Relaxed structures from a DFT study of these cases:
- MoCl5 adsorbed on a full inhibitor layer of phenylphosphonic acid (bound by PhPO3H2 + OH* → PC6H6O3* + H2O; 3.4 per nm²) on amorphous SiO2 with 4.1 OH per nm²
- the reaction [C6H5O3P]H* + MoCl5 → [C6H5O3P]MoCl4* + HCl at a full inhibitor layer of phenylphosphonic acid (bound by PhPO3H2 + OH* → PC6H6O3* + H2O; 3.4 per nm²) on amorphous SiO2 with 4.1 OH per nm²
- the reaction O-H* + MoCl5 → O-MoCl4* + HCl at a full inhibitor layer of phenylphosphonic acid (bound by PhPO3H2 + OH* → PC6H6O3* + H2O; 3.4 per nm²) on amorphous SiO2 with 4.1 OH per nm²
- MoCl5 adsorbed on a full inhibitor layer of phenylphosphonic acid (bound by PhPO3H2 + OH* → PC6H6O3* + H2O; 3.4 per nm²), less one molecule per cell, on amorphous SiO2 with 4.1 OH per nm²
- the reaction [C6H5O3P]H* + MoCl5 → [C6H5O3P]MoCl4* + HCl at a full inhibitor layer of phenylphosphonic acid (bound by PhPO3H2 + OH* → PC6H6O3* + H2O; 3.4 per nm²), less one molecule per cell, on amorphous SiO2 with 4.1 OH per nm²
- the reaction O-H* + MoCl5 → O-MoCl4* + HCl at a full inhibitor layer of phenylphosphonic acid (bound by PhPO3H2 + OH* → PC6H6O3* + H2O; 3.4 per nm²), less one molecule per cell, on amorphous SiO2 with 4.1 OH per nm²

They can include metastable forms and reference structures, such as a clean host or a free molecule. Learned potentials proposed many of the starting structures, and made any amorphous part.

A slab (C30Cl4H36MoO70P5Si29, net moment 1 μB), relaxed in r2SCAN+rVV10 with the first 34 atoms held:
175
Lattice="12.0481 0 0 -0.1842 12.0409 0 0 0 32.5" pbc="T T F"
H 6.495 8.504 6
H 1.397 2.37 6.221
H 5.891 4.253 6.189
H 11.44 11.547 6.236
O 0.269 11.591 6.618
O 0.771 2.226 6.933
O 8.161 3.645 7.092
H 10.633 4.226 7.212
Si 6.606 3.958 7.436
Si 6.571 8.685 7.449
Si 0.771 0.764 7.654
O 7.192 10.182 7.744
H 2.94 4.14 7.884
Si 9.444 3.98 8.027
O 5.941 2.668 8.148
O 7.549 7.546 8.092
O 5.076 8.57 8.086
O 2.237 0.405 8.21
O 6.488 5.182 8.481
O 9.145 0.083 8.704
O 11.695 0.874 8.784
O 9.067 5.368 8.81
O 3.884 10.753 8.875
O 9.703 2.679 8.951
Si 7.654 6.183 8.968
Si 7.948 10.878 9.001
Si 3.326 0.06 9.347
Si 10.2 1.178 9.301
Si 4.285 9.267 9.312
O 8.806 9.659 9.647
O 2.968 8.441 9.835
O 6.863 11.426 10.101
O 5.329 9.28 10.562
O 2.308 11.819 10.685
Si 3.01 4.303 9.333
O 2.999 5.893 9.516
O 4.473 1.163 9.664
Si 5.365 2.515 9.672
O 4.379 3.744 9.992
O 1.787 3.587 10.122
O 7.304 6.442 10.516
Si 2.836 7.04 10.612
O 6.515 2.616 10.839
O 10.339 1.099 10.902
Si 9.188 9.453 11.209
O 1.394 6.826 11.335
O 10.685 9.969 11.432
O 11.716 3.295 11.543
Si 1.284 3.332 11.642
O 4.115 7.065 11.625
O 9.023 7.938 11.723
Si 7.123 11.489 11.712
O 9.045 3.18 11.77
Si 10.456 2.366 11.916
Si 4.978 8.42 11.936
Si 7.62 2.44 12.021
Si 7.677 7.061 11.951
Si 1.958 0.307 12.104
O 7.97 0.864 12.078
O 8.168 10.339 12.091
O 1.93 1.934 12.18
O 0.265 11.846 12.277
O 6.44 7.983 12.477
O 1.702 4.586 12.602
Si 11.419 10.593 12.72
Si 1.182 6.117 12.793
O 5.885 11.358 12.756
O 4.013 9.332 12.863
O 7.973 5.896 13.017
H 4.361 2.843 13.141
O 0.318 9.395 13.248
O 2.666 11.643 13.253
O 10.746 1.804 13.398
O 7.166 2.801 13.543
O 11.744 6.052 13.463
H 5.683 4.866 13.617
O 1.939 7.192 13.766
O 10.318 11.203 13.764
Si 3.332 10.33 13.941
C 4.148 3.431 14.027
C 4.89 4.572 14.292
Si 1.151 8.514 14.325
Si 10.319 0.639 14.421
Si 5.878 11.451 14.392
Si 8.443 5.744 14.564
H 2.581 2.131 14.728
O 9.017 4.253 14.808
O 6.236 0.898 14.942
O 8.838 1.077 14.92
Si 7.463 1.95 14.902
C 3.144 3.04 14.904
Si 11.238 6.576 14.933
O 9.655 6.794 14.857
H 6.33 8.322 14.908
O 2.28 9.523 14.883
O 4.469 10.906 14.916
O 5.503 7.818 14.997
O 7.072 10.536 14.995
O 0.009 7.933 15.323
C 4.645 5.315 15.449
O 7.184 6.063 15.514
O 11.397 0.599 15.65
H 9.421 4.096 15.701
C 2.85 3.819 16.013
P 5.766 6.59 15.988
O 11.625 5.517 16.112
O 8.053 8.618 16.176
C 3.597 4.953 16.293
O 7.353 2.659 16.368
P 7.684 10.019 16.378
H 11.695 10.116 16.408
H 2.071 3.506 16.684
H 4.867 9.364 16.714
O 8.95 10.923 16.665
H 8.794 11.81 17.031
P 11.603 0.937 17.172
O 10.126 3.844 17.158
H 3.412 5.53 17.19
H 5.26 0.961 17.337
O 0.6 1.977 17.341
H 8.896 6.713 17.361
O 5.629 6.915 17.407
C -0.045 10.255 17.435
P 11.164 4.885 17.491
H 10.073 2.368 17.556
C 5.21 9.864 17.604
O 10.186 1.363 17.698
P 7.022 3.333 17.738
H 0.562 8.22 17.703
C 6.519 10.349 17.689
H 0.516 3.317 17.877
O 7.411 4.723 17.886
C 4.78 1.688 17.983
C -0.177 11.503 18.037
O 0.389 4.308 18.145
C 0.459 9.19 18.169
H 3.035 0.485 18.297
C 5.394 2.91 18.266
C 9.428 6.861 18.288
C 3.534 1.417 18.528
C 10.59 6.15 18.592
H 3.334 9.628 18.598
C 4.349 9.998 18.681
O 7.944 2.4 18.799
C 6.96 10.929 18.884
H 7.988 8.276 18.969
H 7.985 11.262 18.991
C 4.777 3.853 19.096
C 8.91 7.762 19.207
H 5.263 4.805 19.273
C 2.924 2.346 19.363
C 0.159 11.674 19.386
C 0.821 9.369 19.498
C 3.539 3.56 19.645
H 1.948 2.13 19.781
C 11.23 6.348 19.821
H 0.206 0.597 19.861
C 4.789 10.584 19.861
C 6.098 11.039 19.966
H 0.071 5.781 20.061
H 1.225 8.535 20.06
C 0.656 10.605 20.114
H 3.048 4.284 20.284
C 9.548 7.962 20.424
Mo 8.533 2.49 20.501
Cl 10.773 3.02 20.606
C 10.707 7.255 20.729
H 4.114 10.683 20.703
H 6.454 11.479 20.887
Cl 8.188 4.672 21.015
Cl 9.274 0.385 21.126
H 9.135 8.661 21.142
H 0.912 10.737 21.158
H 11.199 7.403 21.683
Cl 6.72 2.06 21.822

A slab (C24Cl5H32MoO68P4Si29, net moment 1 μB), relaxed in r2SCAN+rVV10 with the first 34 atoms held:
163
Lattice="12.0481 0 0 -0.1842 12.0409 0 0 0 30" pbc="T T F"
H 6.495 8.504 6
H 1.397 2.37 6.221
H 5.891 4.253 6.189
H 11.44 11.547 6.236
O 0.269 11.591 6.618
O 0.771 2.226 6.933
O 8.161 3.645 7.092
H 10.633 4.226 7.212
Si 6.606 3.958 7.436
Si 6.571 8.685 7.449
Si 0.771 0.764 7.654
O 7.192 10.182 7.744
H 2.94 4.14 7.884
Si 9.444 3.98 8.027
O 5.941 2.668 8.148
O 7.549 7.546 8.092
O 5.076 8.57 8.086
O 2.237 0.405 8.21
O 6.488 5.182 8.481
O 9.145 0.083 8.704
O 11.695 0.874 8.784
O 9.067 5.368 8.81
O 3.884 10.753 8.875
O 9.703 2.679 8.951
Si 7.654 6.183 8.968
Si 7.948 10.878 9.001
Si 3.326 0.06 9.346
Si 10.2 1.178 9.301
Si 4.285 9.267 9.312
O 8.806 9.659 9.647
O 2.968 8.441 9.835
O 6.863 11.426 10.101
O 5.329 9.28 10.562
O 2.308 11.819 10.685
Si 3.001 4.294 9.328
O 3.001 5.887 9.48
O 4.471 1.162 9.661
Si 5.357 2.516 9.664
O 4.367 3.741 9.993
O 1.78 3.58 10.122
O 7.327 6.44 10.528
Si 2.847 7.027 10.583
O 6.515 2.63 10.808
O 10.331 1.105 10.905
Si 9.203 9.477 11.211
O 1.401 6.812 11.289
O 11.709 3.289 11.545
O 10.684 10.023 11.467
Si 1.278 3.319 11.643
O 4.133 7.035 11.589
O 9.031 7.961 11.728
Si 7.109 11.476 11.715
O 9.018 3.176 11.792
Si 10.437 2.372 11.921
Si 4.975 8.402 11.918
Si 7.584 2.437 12.014
Si 7.687 7.085 11.959
Si 1.991 0.298 12.124
O 7.93 0.864 12.066
O 8.182 10.353 12.091
O 1.943 1.932 12.199
O 0.309 11.823 12.348
O 6.422 7.963 12.494
O 1.704 4.58 12.595
Si 1.188 6.12 12.747
O 3.988 9.278 12.845
Si 11.411 10.604 12.784
O 5.884 11.279 12.759
O 7.992 5.962 13.074
H 4.156 3.2 13.246
O 0.233 9.35 13.308
O 2.742 11.646 13.25
O 10.734 1.824 13.403
O 11.734 6.091 13.376
O 7.043 2.791 13.506
H 5.569 5.162 13.684
O 1.943 7.184 13.729
O 10.346 11.245 13.849
Si 3.353 10.298 13.932
C 4.089 3.707 14.201
Si 1.145 8.488 14.337
Si 10.245 0.7 14.44
C 4.877 4.818 14.444
Si 5.923 11.322 14.407
Si 8.547 5.741 14.572
O 9.05 4.224 14.732
O 8.717 1.054 14.819
O 2.269 9.513 14.841
O 6.182 0.792 14.927
Si 7.338 1.916 14.856
Si 11.346 6.501 14.915
O 9.761 6.753 14.945
O 7.105 10.325 14.93
O 4.514 10.759 14.931
H 2.624 2.354 14.998
C 3.229 3.235 15.187
O 5.686 7.959 15.256
H 6.303 8.732 15.288
O 0.085 7.844 15.382
O 7.372 6.121 15.647
H 9.409 4.1 15.653
C 4.801 5.46 15.683
O 11.134 0.863 15.794
H 7.566 10.538 15.753
O 11.867 5.31 15.903
P 5.996 6.686 16.092
O 7.189 2.798 16.228
C 3.14 3.885 16.411
C 3.918 5.006 16.661
H 1.679 0.688 16.925
H 2.473 3.505 17.171
O 9.945 4.357 17.163
P 11.43 4.583 17.242
P 10.961 0.297 17.273
O 0.235 3.32 17.305
H 3.445 11.263 17.29
C 1.355 11.706 17.264
O 9.459 11.547 17.351
Cl 8.515 8.43 17.527
C 2.45 10.895 17.49
C 0.066 11.207 17.484
H 8.774 0.079 17.55
H 3.877 5.505 17.621
O 5.986 6.93 17.582
O 7.578 0.775 17.689
P 7.24 2.228 17.735
H 11.736 2.46 17.757
C 2.271 9.59 17.936
C -0.117 9.901 17.929
Cl 5.697 9.962 17.895
H 8.963 3.609 18.004
H 3.135 8.96 18.105
C 0.994 9.095 18.148
H 10.931 9.52 18.095
H 5.021 0.471 18.204
O 11.047 1.466 18.209
O 8.196 3.165 18.496
H 0.86 8.074 18.474
C 5.683 2.479 18.55
C 11.843 5.602 18.641
C 4.779 1.423 18.658
H 9.902 6.514 18.695
H 1.789 4.817 18.876
Mo 6.734 8.214 19.034
H 6.132 4.504 19.129
C 5.42 3.691 19.19
C 10.869 6.446 19.173
C 1.039 5.492 19.27
C 3.613 1.581 19.394
H 2.918 0.756 19.487
C 4.258 3.84 19.934
C 3.354 2.789 20.035
Cl 7.666 6.366 20.066
Cl 4.731 7.761 20.098
C 11.13 7.172 20.327
H 4.078 4.779 20.445
C 1.296 6.225 20.419
Cl 7.643 9.624 20.526
H 2.451 2.903 20.623
H 10.361 7.816 20.737
H 2.259 6.145 20.908
C 0.318 7.061 20.95
H 0.524 7.626 21.851

A slab (C24Cl5H32MoO68P4Si29, net moment 1 μB), relaxed in r2SCAN+rVV10 with the first 34 atoms held:
163
Lattice="12.0481 0 0 -0.1842 12.0409 0 0 0 30" pbc="T T F"
H 6.495 8.504 6
H 1.397 2.37 6.221
H 5.891 4.253 6.189
H 11.44 11.547 6.235
O 0.269 11.591 6.618
O 0.771 2.226 6.933
O 8.161 3.645 7.092
H 10.633 4.226 7.212
Si 6.606 3.958 7.436
Si 6.571 8.685 7.449
Si 0.771 0.764 7.654
O 7.192 10.182 7.744
H 2.94 4.14 7.884
Si 9.444 3.98 8.027
O 5.941 2.668 8.148
O 7.549 7.546 8.092
O 5.076 8.57 8.086
O 2.237 0.405 8.21
O 6.488 5.182 8.481
O 9.145 0.083 8.704
O 11.695 0.874 8.784
O 9.067 5.368 8.81
O 3.884 10.753 8.875
O 9.703 2.679 8.951
Si 7.654 6.183 8.968
Si 7.948 10.878 9.001
Si 3.326 0.06 9.346
Si 10.2 1.178 9.301
Si 4.285 9.267 9.312
O 8.806 9.659 9.647
O 2.968 8.441 9.835
O 6.863 11.426 10.101
O 5.329 9.28 10.562
O 2.308 11.819 10.685
Si 3.005 4.296 9.33
O 2.995 5.887 9.496
O 4.472 1.163 9.662
Si 5.361 2.515 9.664
O 4.373 3.742 9.993
O 1.786 3.577 10.123
O 7.316 6.44 10.525
Si 2.84 7.033 10.593
O 6.53 2.629 10.798
O 10.333 1.092 10.906
Si 9.2 9.469 11.211
O 1.393 6.826 11.303
O 11.714 3.274 11.542
O 10.687 9.997 11.465
Si 1.28 3.32 11.642
O 4.123 7.046 11.602
O 9.022 7.953 11.724
Si 7.11 11.473 11.714
O 9.042 3.163 11.798
Si 10.455 2.349 11.933
Si 4.968 8.412 11.925
Si 7.602 2.434 12
Si 7.672 7.086 11.955
Si 1.981 0.301 12.119
O 7.935 0.859 12.067
O 8.185 10.353 12.091
O 1.947 1.934 12.199
O 0.293 11.833 12.316
O 6.418 7.976 12.491
O 1.683 4.588 12.593
Si 1.173 6.126 12.758
Si 11.421 10.601 12.767
O 5.88 11.283 12.752
O 3.984 9.293 12.854
O 7.965 5.961 13.07
H 4.214 3.034 13.317
O 0.281 9.371 13.29
O 2.706 11.639 13.258
O 10.772 1.801 13.416
O 11.721 6.114 13.396
O 7.071 2.802 13.489
O 1.944 7.179 13.742
H 5.71 4.935 13.76
O 10.36 11.229 13.843
Si 3.348 10.309 13.944
C 4.061 3.645 14.199
Si 1.158 8.491 14.334
C 4.901 4.718 14.445
Si 5.92 11.333 14.4
Si 10.277 0.678 14.459
Si 8.51 5.803 14.582
O 8.759 1.083 14.828
Si 7.37 1.928 14.836
O 9.046 4.301 14.781
O 6.219 0.803 14.909
H 2.381 2.506 14.902
Si 11.288 6.562 14.914
O 9.706 6.86 14.902
O 2.282 9.508 14.872
O 7.081 10.318 14.915
O 4.5 10.809 14.932
C 3.032 3.353 15.086
O 5.617 7.984 15.203
H 6.255 8.738 15.245
O 0.072 7.886 15.375
C 4.722 5.484 15.599
O 7.315 6.17 15.639
H 9.319 4.195 15.728
O 11.182 0.748 15.826
H 7.537 10.461 15.758
O 11.704 5.372 15.946
P 5.91 6.703 16.039
O 7.202 2.837 16.18
C 2.827 4.142 16.211
H 0.379 10.515 16.303
C 3.676 5.204 16.481
H 2.026 3.901 16.894
H 4.762 0.712 17.236
P 10.744 0.479 17.337
O 9.736 4.631 17.294
O 9.286 11.657 17.277
P 11.22 4.852 17.372
H 3.557 5.789 17.385
H 2.222 9.281 17.418
C 0.591 10.674 17.353
H 8.586 0.171 17.518
O 5.831 6.932 17.525
Cl 8.158 8.831 17.509
O -0.001 3.586 17.63
P 7.073 2.318 17.696
O 7.447 0.875 17.755
C 4.472 1.522 17.895
H 11.402 2.738 17.851
Cl 5.072 9.799 17.944
C 1.62 9.984 17.977
H 2.465 0.817 18.123
O 10.528 1.768 18.065
H 8.677 3.793 18.099
H 10.006 7.33 18.118
C -0.167 11.596 18.073
C 5.402 2.502 18.255
C 3.185 1.574 18.405
O 7.891 3.33 18.525
C 11.672 6.054 18.591
C 10.86 7.174 18.764
Mo 6.424 8.246 19.003
C 5.037 3.535 19.119
C 2.829 2.586 19.292
H 1.351 4.978 19.288
C 1.895 10.215 19.32
H 5.759 4.293 19.398
C 0.722 5.848 19.429
C 0.101 11.815 19.428
C 3.75 3.566 19.643
H 1.826 2.607 19.703
Cl 7.711 6.504 19.769
C 11.12 8.069 19.79
H 2.709 9.681 19.795
H 10.475 8.93 19.926
H 11.744 0.497 19.98
C 1.133 11.125 20.045
Cl 4.621 7.425 20.224
H 3.479 4.356 20.334
C 0.98 6.747 20.455
C 0.146 7.845 20.643
Cl 7.076 9.74 20.555
H 1.825 6.588 21.113
H 1.354 11.308 21.09
H 0.341 8.532 21.457

A slab (C24H32O68P4Si29), relaxed in r2SCAN+rVV10 with the first 34 atoms held:
157
Lattice="12.0481 0 0 -0.1842 12.0409 0 0 0 30" pbc="T T F"
H 6.495 8.504 6
H 1.397 2.37 6.221
H 5.891 4.253 6.189
H 11.44 11.547 6.236
O 0.269 11.591 6.618
O 0.771 2.226 6.933
O 8.161 3.645 7.092
H 10.633 4.226 7.212
Si 6.606 3.958 7.436
Si 6.571 8.685 7.449
Si 0.771 0.764 7.654
O 7.192 10.182 7.744
H 2.94 4.14 7.884
Si 9.444 3.98 8.027
O 5.941 2.668 8.148
O 7.549 7.546 8.092
O 5.076 8.57 8.086
O 2.237 0.405 8.21
O 6.488 5.182 8.481
O 9.145 0.083 8.704
O 11.695 0.874 8.784
O 9.067 5.368 8.81
O 3.884 10.753 8.875
O 9.703 2.679 8.951
Si 7.654 6.183 8.968
Si 7.948 10.878 9.001
Si 3.326 0.06 9.346
Si 10.2 1.178 9.301
Si 4.285 9.267 9.312
O 8.806 9.659 9.647
O 2.968 8.441 9.835
O 6.863 11.426 10.101
O 5.329 9.28 10.562
O 2.308 11.819 10.685
Si 3.003 4.302 9.334
O 2.987 5.894 9.498
O 4.471 1.165 9.662
Si 5.361 2.518 9.668
O 4.375 3.747 9.99
O 1.788 3.593 10.14
O 7.322 6.455 10.52
Si 2.84 7.034 10.603
O 6.521 2.623 10.815
O 10.346 1.1 10.904
Si 9.198 9.48 11.212
O 1.407 6.821 11.34
O 10.673 10.043 11.454
O 11.718 3.285 11.556
O 4.135 7.041 11.597
Si 1.285 3.33 11.661
O 9.03 7.968 11.736
Si 7.103 11.487 11.705
O 9.038 3.165 11.791
Si 10.455 2.359 11.933
Si 4.979 8.405 11.922
O 7.961 0.855 12.046
Si 7.604 2.428 12.012
Si 7.683 7.085 11.955
Si 2.008 0.311 12.127
O 8.167 10.349 12.11
O 1.959 1.941 12.198
O 0.323 11.841 12.35
O 6.433 7.984 12.488
O 1.689 4.586 12.628
O 5.862 11.325 12.73
Si 1.185 6.126 12.802
O 3.995 9.291 12.844
Si 11.438 10.605 12.758
O 7.979 5.946 13.044
H 4.2 3.183 13.088
O 0.292 9.351 13.223
O 2.767 11.664 13.252
O 10.77 1.795 13.409
O 7.089 2.746 13.517
O 11.739 6.099 13.458
H 5.497 5.203 13.619
O 1.944 7.192 13.78
Si 3.368 10.31 13.933
O 10.372 11.209 13.85
C 4.149 3.606 14.084
Si 1.15 8.521 14.326
C 4.874 4.748 14.38
H 7.902 10.18 14.409
Si 5.937 11.282 14.379
Si 10.312 0.672 14.463
Si 8.531 5.745 14.55
O 9.163 4.274 14.641
O 8.78 1.005 14.817
H 2.841 2.078 14.846
O 2.265 9.553 14.838
Si 7.395 1.858 14.853
Si 11.277 6.613 14.948
O 9.688 6.855 14.898
O 7.064 10.22 14.884
O 4.537 10.74 14.946
O 6.253 0.727 14.951
C 3.384 2.99 15.069
O 5.607 7.783 15.225
H 6.197 8.56 15.29
O 0.027 7.97 15.354
H 9.576 4.01 15.506
O 7.37 6.035 15.636
C 4.831 5.285 15.669
O 11.228 0.76 15.788
O 11.709 5.537 16.089
O 7.247 2.767 16.197
P 5.963 6.561 16.168
C 3.314 3.538 16.342
C 4.028 4.692 16.64
O 10.255 3.704 16.926
H 2.139 11.667 16.956
H 2.732 3.05 17.109
P 11.725 0.723 17.288
P 11.309 4.692 17.362
C 1.519 10.904 17.413
O 0.776 1.72 17.461
H 8.925 6.358 17.463
H 4 5.116 17.635
O 6.012 6.844 17.606
H 3.128 9.502 17.631
C 0.162 11.153 17.628
O 8.099 0.937 17.712
P 7.428 2.273 17.714
H 0.638 3.003 17.707
C 2.076 9.695 17.807
H 9.511 0.907 17.94
H 9.07 3.596 17.904
O 0.543 4.077 17.907
H 5.439 0.214 17.977
O 10.52 0.924 18.214
C 11.413 10.18 18.234
O 8.204 3.427 18.399
C 9.427 6.405 18.422
C 1.28 8.733 18.417
H 10.366 10.379 18.428
C 5.078 1.092 18.5
C 5.853 2.255 18.523
C 10.642 5.746 18.633
C -0.073 8.976 18.625
H 1.715 7.79 18.729
H 11.358 8.235 19.108
H 3.256 0.168 19.153
C 3.861 1.066 19.164
C 5.412 3.382 19.22
H 6.015 4.281 19.232
H 7.866 7.58 19.275
C 8.82 7.101 19.456
C 3.416 2.192 19.85
C 4.192 3.343 19.883
C 11.239 5.778 19.896
H 0.12 5.248 20.061
H 2.459 2.166 20.356
H 3.848 4.218 20.421
C 9.424 7.139 20.709
C 10.629 6.48 20.928
H 8.949 7.677 21.52
H 11.093 6.507 21.906

A slab (C24H32O68P4Si29), relaxed in r2SCAN+rVV10 with the first 34 atoms held:
157
Lattice="12.0481 0 0 -0.1842 12.0409 0 0 0 30" pbc="T T F"
H 6.495 8.504 6
H 1.397 2.37 6.221
H 5.891 4.253 6.189
H 11.44 11.547 6.235
O 0.269 11.591 6.618
O 0.771 2.226 6.933
O 8.161 3.645 7.092
H 10.633 4.226 7.212
Si 6.606 3.958 7.436
Si 6.571 8.685 7.449
Si 0.771 0.764 7.654
O 7.192 10.182 7.744
H 2.94 4.14 7.884
Si 9.444 3.98 8.027
O 5.941 2.668 8.148
O 7.549 7.546 8.092
O 5.076 8.57 8.086
O 2.237 0.405 8.21
O 6.488 5.182 8.481
O 9.145 0.083 8.704
O 11.695 0.874 8.784
O 9.067 5.368 8.81
O 3.884 10.753 8.875
O 9.703 2.679 8.951
Si 7.654 6.183 8.968
Si 7.948 10.878 9.001
Si 3.326 0.06 9.346
Si 10.2 1.178 9.301
Si 4.285 9.267 9.312
O 8.806 9.659 9.647
O 2.968 8.441 9.835
O 6.863 11.426 10.101
O 5.329 9.28 10.562
O 2.308 11.819 10.685
Si 3.005 4.293 9.332
O 2.974 5.885 9.494
O 4.47 1.166 9.664
Si 5.36 2.52 9.664
O 4.38 3.751 9.988
O 1.801 3.556 10.134
O 7.309 6.462 10.511
Si 2.839 7.03 10.597
O 6.54 2.632 10.785
O 10.343 1.097 10.906
Si 9.194 9.483 11.217
O 1.406 6.806 11.334
O 10.674 10.025 11.493
O 11.742 3.268 11.568
O 4.135 7.037 11.588
Si 1.311 3.303 11.661
O 9.019 7.971 11.732
Si 7.099 11.498 11.703
O 9.053 3.167 11.793
Si 10.466 2.355 11.937
Si 7.678 7.079 11.947
Si 4.982 8.397 11.923
Si 7.604 2.455 11.996
Si 2.011 0.286 12.139
O 7.935 0.874 12.069
O 8.173 10.37 12.109
O 1.974 1.918 12.224
O 0.323 11.819 12.37
O 6.432 7.971 12.492
O 1.741 4.565 12.61
O 5.849 11.317 12.711
Si 1.214 6.098 12.795
Si 11.422 10.603 12.801
O 4.003 9.265 12.867
O 7.999 5.914 12.996
O 0.256 9.355 13.325
O 2.756 11.617 13.263
O 10.774 1.795 13.418
O 7.06 2.827 13.48
O 11.777 6.035 13.467
O 1.966 7.184 13.755
O 10.35 11.232 13.879
Si 3.382 10.283 13.958
H 3.51 3.204 14.331
Si 1.163 8.479 14.353
H 7.971 10.377 14.431
Si 5.928 11.349 14.36
Si 10.273 0.699 14.479
H 5.527 4.614 14.478
Si 8.534 5.735 14.51
O 9.152 4.251 14.647
O 8.74 1.074 14.814
Si 7.354 1.932 14.818
O 9.692 6.852 14.832
O 6.181 0.826 14.856
Si 11.271 6.547 14.94
O 2.288 9.507 14.876
O 7.135 10.407 14.91
O 4.557 10.754 14.947
C 3.555 4.008 15.056
C 4.692 4.799 15.141
O 5.892 8.037 15.326
O 0.08 7.86 15.393
H 6.468 8.825 15.404
O 7.328 5.976 15.546
H 9.337 4.1 15.606
O 11.168 0.801 15.845
H 1.596 3.619 15.857
C 2.482 4.243 15.906
O 11.559 5.407 16.073
C 4.766 5.812 16.096
O 7.198 2.831 16.165
P 6.214 6.824 16.286
H 0.42 10.596 16.291
C 2.548 5.269 16.842
C 3.687 6.049 16.946
H 4.668 0.747 17.03
O 9.512 4.541 17.205
H 2.335 9.421 17.332
C 0.666 10.768 17.331
P 10.796 0.566 17.385
O 9.361 11.706 17.4
H 8.629 0.172 17.541
P 10.898 5.037 17.476
H 1.723 5.431 17.519
O 7.406 0.842 17.712
C 4.375 1.536 17.711
P 7.013 2.279 17.667
H 3.761 6.82 17.705
H 8.941 7.094 17.748
O 6.589 7.186 17.656
H 2.333 0.917 17.79
C 1.739 10.108 17.917
O 10.624 1.863 18.096
H 11.389 3.037 18.105
H 8.54 3.785 18.077
O 11.844 3.992 18.097
C -0.081 11.682 18.072
C 3.066 1.625 18.151
C 5.32 2.464 18.157
C 9.783 7.344 18.383
O 7.8 3.274 18.544
C 10.888 6.492 18.483
C 4.945 3.475 19.044
C 2.699 2.611 19.061
H 8.874 9.151 19.074
C 9.733 8.496 19.154
C 2.063 10.358 19.246
H 1.674 2.671 19.408
H 5.679 4.199 19.374
C 11.928 6.785 19.369
C 0.239 11.916 19.413
C 3.636 3.534 19.504
H 0.717 6.105 19.47
H 2.915 9.861 19.694
H 11.894 0.594 19.982
C 10.771 8.79 20.03
C 1.31 11.253 19.995
C 11.862 7.935 20.142
H 3.348 4.311 20.203
H 10.727 9.686 20.637
H 0.613 8.162 20.837
H 1.57 11.453 21.027
